Relaxed point defects in GaAg2O4 (I41/amd)

Each is one defect in a periodic cell, named by the atoms that it adds and removes. Nearby atoms may have rearranged, and its site needn't be the most stable one. Unless it was free, the lattice is the bulk crystal's, which may come from another functional.

One O vacancy (Ag20Ga10O39, net moment 1.9 μB), relaxed in r2SCAN:
69
Lattice="0 0 -10.5636 8.8391 2.9464 5.2818 2.9464 -8.8391 -5.2818" pbc="T T T"
Ag 4.274 -7.358 -13.134
O 1.579 -4.518 -10.876
O 4.363 -4.501 -10.883
O 7.387 -4.465 -10.772
Ag 2.971 -5.981 -10.582
Ag 2.946 -2.989 -10.579
Ag 8.842 -5.89 -10.524
O 4.403 -7.416 -10.302
O 1.503 -1.491 -10.286
Ga 5.914 -7.345 -9.243
Ga 5.842 -1.458 -9.246
O 5.917 -3.012 -8.19
O 5.941 -5.854 -8.113
O 5.822 0.047 -8.146
Ag 1.507 -4.452 -7.937
Ag 4.477 -4.458 -7.944
Ag 7.407 -4.428 -7.904
Ag 10.423 -4.498 -7.798
O 3.057 -3.022 -7.822
O 3.028 0.016 -7.791
O 8.726 -5.939 -7.7
O 8.896 -3.022 -7.744
O 3.02 -5.875 -7.642
Ga 3.134 -1.475 -6.78
Ga 8.896 -1.516 -6.672
Ga 2.952 -7.363 -6.525
O 4.551 -1.496 -5.542
O 7.407 -1.498 -5.55
O 1.888 -1.865 -5.444
O 4.386 -7.422 -5.348
Ag 5.963 -2.909 -5.331
Ag 5.966 0.01 -5.282
Ag 5.803 -5.846 -5.199
O 7.326 -4.371 -5.088
O 4.394 -4.168 -5.095
O 10.355 -4.417 -4.974
O 4.48 1.481 -5.042
O 7.351 1.534 -5.02
Ga 2.788 -3.397 -4.618
Ga 8.805 -4.385 -3.962
Ga 8.834 1.464 -3.909
O 8.758 -5.91 -2.884
O 2.873 -2.819 -2.856
O 8.822 -0.096 -2.895
O 8.799 -2.912 -2.824
O 2.923 -0.002 -2.837
Ag 7.328 -7.342 -2.668
O 8.865 2.828 -2.67
Ag 7.359 -1.484 -2.618
Ag 1.449 -1.401 -2.556
Ag 4.401 -1.443 -2.576
O 5.862 -5.932 -2.469
O 5.895 -2.881 -2.362
O 5.9 -0.057 -2.387
Ga 5.913 -4.456 -1.359
Ga 5.792 1.452 -1.277
O 10.253 -4.419 -0.179
O 4.29 1.419 -0.18
O 7.283 1.448 -0.183
Ag 8.753 0.01 -0.106
Ag 8.864 2.803 0.05
Ag 8.792 -2.973 0.055
Ag 2.89 -0.016 0.068
O 4.339 -1.452 0.215
O 7.34 -1.522 0.241
O 10.182 -1.477 0.165
Ag 7.332 1.491 2.639
O 8.876 0.084 2.926
O 8.833 2.931 2.928
